LaCu3Si (P4mm)

This crystal was derived from LaPd3Si (P4mm; itself a constructed crystal) by replacing Pd by Cu.

Method
Our DFT code relaxed the cell in r2SCAN, with our DFT code's soft PAW datasets, plane waves to 500 eV, Gaussian smearing of 0.1 eV. A copy was also relaxed with PBEsol (our DFT code).

Computing times, on virtual CPUs of a shared AMD EPYC server
Method | k-points | One run
r2SCAN (our DFT code) | 10×10×7 | 63 s on 1 CPU
PBEsol (our DFT code) | 10×10×7 | 41 s on 1 CPU
revTPSS (VASP) | 10×10×7 | not given
HSE06 (our DFT code) | 8×8×6 | 60 s on 4 CPUs
One run is the wall time to compute the 5-atom cell from scratch, at fixed geometry with those k-points, plus any analysis of its bands, orbitals and charges, which differs between methods.

The plasma energy is the unscreened one, from the bands' slopes on the Fermi surface, which was sampled on a fine grid of its own, and not on the k-mesh. It is not the plasmon's energy, which is shifted by transitions between bands. Among metals that have been measured, Drude fits to optical data mostly come within 10% of such values for simple and noble metals. They are up to about 40% lower for transition metals and their compounds, and lower still for strongly correlated ones. The mean over directions is a root mean square. The product ρλ of resistivity and mean free path follows from the Fermi surface alone, which was sampled on a fine grid of its own, and not on the k-mesh. It assumes one mean free path λ for all electrons, and gives neither ρ nor λ by itself. The smaller it is, the less resistivity a thin film's or wire's surfaces add. As a guide to real films it is rough: among metals that have been measured, fits to resistivity against thickness match it for some, and are larger for most, at times tenfold. The mean over directions is a harmonic one.

Structure
Tetragonal, P4mm (No. 99), with a = 4.163 Å, c = 4.965 Å
Si 1b (1/2, 1/2, 0.711)
Cu 1b (1/2, 1/2, 0.203), 2c (0, 1/2, 0.478)
La 1a (0, 0, 0.967)

Stability
At 0 K, PBEsol finds no imaginary vibration at the zone centre, though the machine-learned potential MACE-MPA-0 finds it unstable, with imaginary vibration in a supercell of 40 atoms (down to 36i cm⁻¹).

Properties
Property | r2SCAN | PBEsol
Formation energy (eV/atom) | −0.353 | −0.345
Volume per atom (Å³) | 17.21 | 16.72
Drude plasma energy (mean over directions), in eV | 4.70 | 4.54
Resistivity times mean free path, ρλ (mean over directions), in 10⁻¹⁶ Ω m² | 12.5 | 12.3

It has no band gap in r2SCAN. It has none in HSE06 either.